Relaxed surfaces of Fe5Co6Ge (Immm)

Miller indices refer to the conventional cell with roughly a = 4.0 Å, b = 5.7 Å, c = 12.1 Å. A slab's termination, or an adsorbate's site, needn't be the most stable one. Unless it was free, the lattice is the bulk crystal's, which may come from another functional.

A (001) slab (12 Co, 10 Fe and 2 Ge atoms, net moment 47.7 μB), relaxed in RPBE with the first 12 atoms held:
24
Lattice="4.0768 0 0 0 5.7587 0 0 0 24.3425" pbc="T T F"
Fe 2.038 0 5.801
Fe 2.038 2.879 5.816
Co 0 1.441 5.946
Co 0 4.318 5.946
Fe 0 0 7.834
Co 2.038 1.453 7.845
Fe 0 2.879 7.846
Co 2.038 4.305 7.845
Ge 2.038 0 9.901
Co 0 1.452 9.901
Fe 2.038 2.879 9.901
Co 0 4.306 9.901
Co 2.038 1.446 11.949
Fe 0 2.879 11.944
Co 2.038 4.313 11.949
Fe 0 0 11.962
Fe 2.038 2.879 13.947
Fe 2.038 0 14.002
Co 0 1.435 13.96
Co 0 4.324 13.96
Co 2.038 1.456 15.893
Co 2.038 4.303 15.893
Fe 0 0 15.997
Ge 0 2.879 16.186

A (001) slab with O added as an adsorbate (24 Co, 20 Fe, 4 Ge and 1 O atoms, net moment 95.9 μB), relaxed in RPBE with the first 24 atoms held:
49
Lattice="4.0768 5.7587 0 -4.0768 5.7587 0 0 0 24.3425" pbc="T T F"
Ge 0 2.879 5.651
Ge 0 8.638 5.651
Fe 0 0 5.845
Fe 0 5.759 5.845
Co -2.038 4.303 5.946
Co 2.038 4.303 5.946
Co -2.038 7.215 5.946
Co 2.038 7.215 5.946
Fe -2.038 5.759 7.836
Fe 2.038 5.759 7.836
Co 0 1.436 7.88
Fe -2.038 2.879 7.891
Fe 2.038 2.879 7.891
Co 0 4.323 7.88
Co 0 7.194 7.88
Co 0 10.082 7.88
Fe 0 0 9.876
Fe 0 2.879 9.901
Co -2.038 4.31 9.887
Co 2.038 4.31 9.887
Fe 0 5.759 9.876
Co -2.038 7.207 9.887
Co 2.038 7.207 9.887
Fe 0 8.638 9.901
Co -0.003 1.462 11.933
Fe -2.038 2.882 11.942
Fe 2.038 2.884 11.941
Co 0.001 4.3 11.931
Ge -2.038 5.757 11.945
Ge 2.038 5.764 11.938
Co 0.003 7.221 11.933
Co -0.001 10.059 11.931
Fe 0.009 0.015 14.004
Fe 0.008 2.876 13.997
Co -2.038 4.304 13.985
Co 2.038 4.322 13.984
Fe -0.009 5.774 14.004
Co -2.038 7.22 13.972
Co 2.038 7.219 14.001
Fe -0.008 8.635 13.997
Co -0.006 1.447 15.946
Co 0.001 4.325 15.868
Co 0.006 7.205 15.946
Co -0.001 10.084 15.868
Fe 2.038 5.779 16.018
Fe 2.038 8.634 16.008
Fe 2.038 2.984 16.06
Fe -2.038 5.669 16.073
O -2.038 7.211 17.127

A (001) slab with O added as an adsorbate (24 Co, 20 Fe, 4 Ge and 1 O atoms, net moment 95.8 μB), relaxed in RPBE with the first 24 atoms held:
49
Lattice="4.0768 5.7587 0 -4.0768 5.7587 0 0 0 24.3425" pbc="T T F"
Ge 0 2.879 5.651
Ge 0 8.638 5.651
Fe 0 0 5.845
Fe 0 5.759 5.845
Co -2.038 4.303 5.946
Co 2.038 4.303 5.946
Co -2.038 7.215 5.946
Co 2.038 7.215 5.946
Fe -2.038 5.759 7.836
Fe 2.038 5.759 7.836
Co 0 1.436 7.88
Fe -2.038 2.879 7.891
Fe 2.038 2.879 7.891
Co 0 4.323 7.88
Co 0 7.194 7.88
Co 0 10.082 7.88
Fe 0 0 9.876
Fe 0 2.879 9.901
Co -2.038 4.31 9.887
Co 2.038 4.31 9.887
Fe 0 5.759 9.876
Co -2.038 7.207 9.887
Co 2.038 7.207 9.887
Fe 0 8.638 9.901
Co -0.002 1.462 11.928
Fe -2.037 2.884 11.947
Co 0.003 4.305 11.931
Ge -2.037 5.759 11.949
Ge 2.041 5.758 11.945
Co 0.004 7.22 11.939
Fe -2.035 8.638 11.945
Co 0 10.052 11.931
Fe 0.01 2.886 13.982
Co -2.036 4.316 13.999
Co 2.043 4.304 13.999
Fe -4.066 5.76 13.987
Fe 0.001 5.773 14.02
Co -2.038 7.217 13.995
Co 2.042 7.216 13.993
Fe 0.001 8.632 14.011
Co -0.056 1.444 15.874
Co 0.027 4.291 15.877
Co 0.025 10.113 15.875
Fe -2.029 2.896 16.01
Fe 2.048 5.752 16.02
Co 0.084 7.203 15.959
Fe 2.061 2.914 16.104
Fe -2.014 5.733 16.116
O -1.443 7.207 17.158

A (001) slab (24 Co, 20 Fe and 4 Ge atoms, net moment 95.7 μB), relaxed in RPBE with the first 24 atoms held:
48
Lattice="4.0768 5.7587 0 -4.0768 5.7587 0 0 0 24.3425" pbc="T T F"
Ge 0 2.879 5.651
Ge 0 8.638 5.651
Fe 0 0 5.845
Fe 0 5.759 5.845
Co -2.038 4.303 5.946
Co 2.038 4.303 5.946
Co -2.038 7.215 5.946
Co 2.038 7.215 5.946
Fe -2.038 5.759 7.836
Fe 2.038 5.759 7.836
Co 0 1.436 7.88
Fe -2.038 2.879 7.891
Fe 2.038 2.879 7.891
Co 0 4.323 7.88
Co 0 7.194 7.88
Co 0 10.082 7.88
Fe 0 0 9.876
Fe 0 2.879 9.901
Co -2.038 4.31 9.887
Co 2.038 4.31 9.887
Fe 0 5.759 9.876
Co -2.038 7.207 9.887
Co 2.038 7.207 9.887
Fe 0 8.638 9.901
Co -0.002 1.46 11.931
Fe 2.036 2.88 11.943
Co -0.003 4.299 11.93
Ge -2.041 5.759 11.946
Ge 2.036 5.759 11.946
Co -0.003 7.219 11.93
Fe 2.036 8.638 11.943
Co -0.002 10.058 11.93
Fe -0.005 2.879 13.996
Co -2.043 4.306 13.997
Co 2.034 4.305 13.997
Fe -0.005 5.759 14.001
Fe 4.072 5.758 14.003
Co -2.044 7.212 13.996
Co 2.034 7.212 13.997
Fe -0.005 8.637 13.994
Co -0.006 1.439 15.894
Co -0.007 4.32 15.893
Co -0.008 7.198 15.892
Co -0.007 10.077 15.893
Fe 2.032 2.879 16.026
Fe -2.045 5.759 16.038
Fe 2.032 5.758 16.039
Fe 2.032 8.638 16.027
